Relaxed crystal structures

MgHfTaN3 (R3m), relaxed in r2SCAN:
{"group": "R3m", "cell": {"a": 3.09, "c": 23.899}, "sites": [["Ta", "3a", "1/3", "2/3", 0], ["N", "3a", 0, 0, 0.0545], ["Mg", "3a", "2/3", "1/3", 0.1046], ["N", "3a", "1/3", "2/3", 0.1664], ["Hf", "3a", 0, 0, 0.2141], ["N", "3a", "2/3", "1/3", 0.2741]]}

MgHf2Ti3N6 (C2/m), relaxed in r2SCAN:
{"group": "C2/m", "cell": {"a": 5.328, "b": 9.234, "c": 5.334, "beta": 109.52}, "sites": [["Hf", "4g", 0, 0.1665, 0], ["Mg", "2b", 0, 0.5, 0], ["Ti", "2c", 0, 0, 0.5], ["Ti", "4h", 0, 0.6595, 0.5], ["N", "4i", 0.2561, 0, 0.2546], ["N", "8j", 0.2515, 0.3348, 0.2596]]}

ScHf2Ti3N6 (C2/m), relaxed in r2SCAN:
{"group": "C2/m", "cell": {"a": 5.37, "b": 9.313, "c": 5.349, "beta": 109.55}, "sites": [["Hf", "4g", 0, 0.1662, 0], ["Sc", "2b", 0, 0.5, 0], ["Ti", "2c", 0, 0, 0.5], ["Ti", "4h", 0, 0.6609, 0.5], ["N", "4i", 0.2529, 0, 0.2566], ["N", "8j", 0.253, 0.3332, 0.2597]]}

MgHf4Ti7N12 (P2/m), relaxed in r2SCAN:
{"group": "P2/m", "cell": {"a": 5.328, "b": 9.236, "c": 5.319, "beta": 109.44}, "sites": [["Mg", "1b", 0, 0.5, 0], ["Ti", "1d", 0.5, 0, 0], ["Hf", "2i", 0, 0.1669, 0], ["Hf", "2j", 0.5, 0.6659, 0], ["Ti", "1c", 0, 0, 0.5], ["Ti", "1h", 0.5, 0.5, 0.5], ["Ti", "2k", 0, 0.6612, 0.5], ["Ti", "2l", 0.5, 0.1583, 0.5], ["N", "2m", 0.2539, 0, 0.2547], ["N", "2n", 0.7573, 0.5, 0.2555], ["N", "4o", 0.2523, 0.3346, 0.2586], ["N", "4o", 0.7488, 0.8356, 0.2572]]}

HfTi2N3 (C2/c), relaxed in r2SCAN:
{"group": "C2/c", "cell": {"a": 5.335, "b": 9.232, "c": 10.158, "beta": 99.98}, "sites": [["Hf", "4e", 0, 0.416, 0.25], ["Hf", "4e", 0, 0.7499, 0.25], ["Ti", "4e", 0, 0.0804, 0.25], ["Ti", "8f", 0.2403, 0.0801, 0.0005], ["Ti", "4d", 0.25, 0.25, 0.5], ["N", "8f", 0.1221, 0.2474, 0.1217], ["N", "8f", 0.1276, 0.5831, 0.1217], ["N", "8f", 0.123, 0.9175, 0.1217]]}

HfTi2N3 (Cmcm), relaxed in r2SCAN:
{"group": "Cmcm", "cell": {"a": 4.345, "b": 13.074, "c": 4.357}, "sites": [["Hf", "4c", 0, 0.0875, 0.25], ["Ti", "4c", 0, 0.4097, 0.25], ["Ti", "4c", 0, 0.7504, 0.25], ["N", "4c", 0, 0.2519, 0.25], ["N", "4c", 0, 0.5825, 0.25], ["N", "4c", 0, 0.9159, 0.25]]}

HfTi2N3 (Cmmm), relaxed in r2SCAN:
{"group": "Cmmm", "cell": {"a": 4.351, "b": 13.083, "c": 4.351}, "sites": [["Hf", "4i", 0, 0.1633, 0], ["Ti", "2b", 0.5, 0, 0], ["Ti", "2d", 0, 0, 0.5], ["Ti", "4j", 0, 0.3416, 0.5], ["N", "2a", 0, 0, 0], ["N", "2c", 0.5, 0, 0.5], ["N", "4i", 0, 0.3346, 0], ["N", "4j", 0, 0.1682, 0.5]]}
